Relaxed structures: I4/mmm In(101) on P63/mmc MnAs(10-11)

8 cells of In(101) on 3 of MnAs(10-11), with [12-1] along [1-10-1]; the film is strained by −1.1% and −2.8% in the plane and +3.3% along its normal. The learned potential PET-MAD placed the film on the substrate, for up to three pairs of terminations. DFT then relaxed up to 6 Å on each side of the interface, with the rest of the substrate held and the rest of the film rigid, and the same atoms of each slab alone.

The interface (As30In40Mn30), relaxed in r2SCAN+rVV10:
100
Lattice="-5.604 -6.5419 0 5.604 -6.5419 0 0 0 40.32" pbc="T T F"
As 0 -12.241 7.321
As -1.868 -5.699 7.321
As 1.868 -5.699 7.321
Mn -1.868 -10.472 7.556
Mn 1.868 -10.472 7.556
Mn 0 -3.93 7.556
As -3.736 -8.703 7.79
As 0 -8.703 7.79
As 3.736 -8.703 7.79
Mn -3.736 -6.401 8.962
Mn 0 -6.401 8.962
Mn 3.736 -6.401 8.962
As -1.868 -10.64 10.133
As 1.868 -10.64 10.133
As 0 -4.098 10.133
Mn 0 -8.872 10.368
Mn -1.868 -2.33 10.368
Mn 1.868 -2.33 10.368
As -1.868 -7.103 10.602
As 1.868 -7.103 10.602
As 0 -0.561 10.602
Mn 0 -11.342 11.774
Mn -1.868 -4.801 11.774
Mn 1.868 -4.801 11.774
As 0 -9.04 12.945
As -1.868 -2.498 12.945
As 1.868 -2.498 12.945
Mn -1.868 -7.271 13.18
Mn 1.868 -7.271 13.18
Mn 0 -0.73 13.18
As -3.736 -5.503 13.414
As 0 -5.503 13.414
As 3.736 -5.503 13.414
Mn -1.868 -9.742 14.586
Mn 1.868 -9.742 14.586
Mn 0 -3.2 14.586
As -1.868 -7.456 15.772
As 1.869 -7.443 15.763
As -0.001 -0.901 15.763
Mn -3.729 -5.687 16.009
Mn -0.005 -5.683 16.011
Mn 3.735 -5.674 15.974
As 0.012 -10.452 16.202
As -1.868 -3.918 16.229
As 1.859 -3.904 16.19
Mn -3.759 -8.143 17.419
Mn 0.019 -8.147 17.411
Mn 3.737 -8.147 17.402
As 3.742 -5.773 18.533
As -3.718 -5.861 18.622
As 0.004 -5.857 18.621
Mn 0.071 -10.626 18.744
Mn 1.823 -4.082 18.709
Mn -1.866 -4.11 18.822
As -1.854 -8.999 18.988
As 1.88 -8.879 19.096
As -0.01 -2.37 19.108
Mn -1.841 -6.783 20.112
Mn 5.523 -6.595 20.06
Mn 1.957 -6.549 20.09
In 3.672 -8.5 21.505
In 0.876 -10.719 21.585
In 1.23 -3.961 21.558
In -1.663 -9.071 21.874
In -1.752 -4.827 22.021
In -4.061 -7.282 22.143
In 3.736 -5.586 22.26
In 0.501 -7.076 22.354
In -0.287 -2.552 24.145
In -3.225 -4.134 24.611
In -0.324 -9.148 24.704
In 2.553 -7.488 24.674
In 2.388 -4.13 24.734
In -0.246 -12.435 24.766
In -0.415 -5.653 24.832
In -3.02 -7.482 24.858
In -1.414 -10.63 27.39
In 1.388 -8.994 27.39
In -1.414 -7.359 27.39
In 4.19 -7.359 27.39
In -4.216 -5.723 27.39
In 1.388 -5.723 27.39
In -1.414 -4.088 27.39
In 1.388 -2.452 27.39
In 0.435 -10.636 30.13
In -2.367 -9.001 30.13
In 3.237 -9.001 30.13
In 0.435 -7.365 30.13
In -2.368 -5.73 30.13
In 3.237 -5.73 30.13
In 0.435 -4.095 30.13
In 0.434 -0.824 30.13
In -0.512 -12.262 32.893
In -0.512 -8.991 32.893
In -3.314 -7.356 32.893
In 2.29 -7.356 32.893
In -0.512 -5.72 32.893
In -3.314 -4.085 32.893
In 2.29 -4.085 32.893
In -0.512 -2.45 32.893

The strained slab of I4/mmm In(101) alone (In40), relaxed in r2SCAN+rVV10:
40
Lattice="-5.604 -6.5419 0 5.604 -6.5419 0 0 0 24" pbc="T T F"
In 0.856 -10.609 6.722
In -1.946 -8.973 6.721
In -4.748 -7.337 6.724
In 0.855 -7.338 6.723
In -1.946 -5.7 6.721
In 3.657 -5.701 6.724
In 0.855 -4.066 6.72
In -1.947 -2.428 6.722
In -0.163 -12.237 9.358
In -0.165 -8.966 9.357
In -2.965 -7.33 9.357
In 2.637 -7.33 9.358
In -0.163 -5.694 9.357
In -2.965 -4.058 9.357
In 2.638 -4.058 9.357
In -0.164 -2.424 9.358
In -1.129 -10.577 11.989
In 1.673 -8.942 11.989
In -1.129 -7.306 11.989
In 4.475 -7.306 11.989
In -3.931 -5.671 11.989
In 1.673 -5.671 11.989
In -1.129 -4.035 11.989
In 1.673 -2.4 11.989
In 0.719 -10.584 14.729
In -2.083 -8.948 14.729
In 3.521 -8.948 14.729
In -4.885 -7.313 14.729
In 0.719 -7.313 14.729
In -2.083 -5.677 14.729
In 3.521 -5.677 14.729
In 0.719 -4.042 14.729
In -0.227 -12.21 17.492
In -0.227 -8.939 17.492
In -3.029 -7.303 17.492
In 2.575 -7.303 17.492
In -0.227 -5.668 17.492
In -3.029 -4.032 17.492
In 2.575 -4.032 17.492
In -0.227 -2.397 17.492

The interface (As30In40Mn30), relaxed in r2SCAN+rVV10:
100
Lattice="-5.604 -6.5419 0 5.604 -6.5419 0 0 0 40.32" pbc="T T F"
Mn -1.868 -8.001 7.04
Mn 1.868 -8.001 7.04
Mn 0 -1.459 7.04
As 0 -12.241 8.212
As -1.868 -5.699 8.212
As 1.868 -5.699 8.212
Mn -1.868 -10.472 8.446
Mn 1.868 -10.472 8.446
Mn 0 -3.93 8.446
As -3.736 -8.703 8.681
As 0 -8.703 8.681
As 3.736 -8.703 8.681
Mn -3.736 -6.401 9.852
Mn 0 -6.401 9.852
Mn 3.736 -6.401 9.852
As -1.868 -10.64 11.024
As 1.868 -10.64 11.024
As 0 -4.098 11.024
Mn 0 -8.872 11.258
Mn -1.868 -2.33 11.258
Mn 1.868 -2.33 11.258
As -1.868 -7.103 11.493
As 1.868 -7.103 11.493
As 0 -0.561 11.493
Mn 0 -11.342 12.664
Mn -1.868 -4.801 12.664
Mn 1.868 -4.801 12.664
As 0 -9.04 13.836
As -1.868 -2.498 13.836
As 1.868 -2.498 13.836
Mn -1.868 -7.271 14.07
Mn 1.868 -7.271 14.07
Mn 0 -0.73 14.07
As -3.736 -5.503 14.305
As 0 -5.503 14.305
As 3.736 -5.503 14.305
Mn -1.863 -9.747 15.455
Mn 1.866 -9.747 15.454
Mn 0 -3.203 15.454
As -1.864 -7.464 16.682
As 1.872 -7.469 16.684
As 0.004 -0.921 16.678
Mn -3.731 -5.681 16.895
Mn 0.006 -5.674 16.886
Mn 3.736 -5.687 16.899
As 0.001 -10.455 17.074
As -1.868 -3.9 17.07
As 1.874 -3.905 17.066
Mn -3.731 -8.17 18.332
Mn 0.005 -8.178 18.329
Mn 3.739 -8.165 18.332
As 0.007 -5.897 19.447
As -3.749 -5.888 19.48
As 3.748 -5.899 19.499
Mn 0.001 -10.772 19.584
Mn -1.861 -4.23 19.584
Mn 1.874 -4.236 19.578
As -1.878 -9.001 19.943
As 1.881 -9.01 19.921
As 0.01 -2.468 19.857
In -2.618 -6.702 22.007
In 3.047 -6.679 22.176
In 0.196 -5.112 22.241
In 0.233 -8.283 22.273
In 0.197 -11.541 22.357
In -2.473 -3.431 22.436
In 2.883 -3.485 22.513
In 0.202 -1.64 22.466
In -0.809 -9.825 25.019
In 2.044 -8.2 24.986
In -3.543 -8.121 25.012
In -0.829 -6.539 25.026
In -3.61 -4.885 25.012
In 4.773 -6.535 25.1
In -0.721 -3.265 25.052
In 1.947 -4.974 25.166
In 0.78 -9.857 27.776
In -2.022 -8.221 27.776
In 3.582 -8.221 27.776
In -4.824 -6.586 27.776
In 0.78 -6.586 27.776
In -2.022 -4.95 27.776
In 3.582 -4.95 27.776
In 0.78 -3.315 27.776
In -0.174 -11.499 30.517
In 2.628 -9.864 30.517
In -0.174 -8.228 30.517
In -2.976 -6.593 30.517
In 2.628 -6.592 30.517
In -0.174 -4.957 30.517
In 2.628 -3.322 30.517
In -0.174 -1.686 30.517
In -1.12 -9.854 33.279
In -3.922 -8.219 33.279
In 1.682 -8.219 33.279
In -1.12 -6.583 33.279
In 4.484 -6.583 33.279
In -3.923 -4.947 33.279
In 1.682 -4.947 33.279
In -1.12 -3.312 33.279
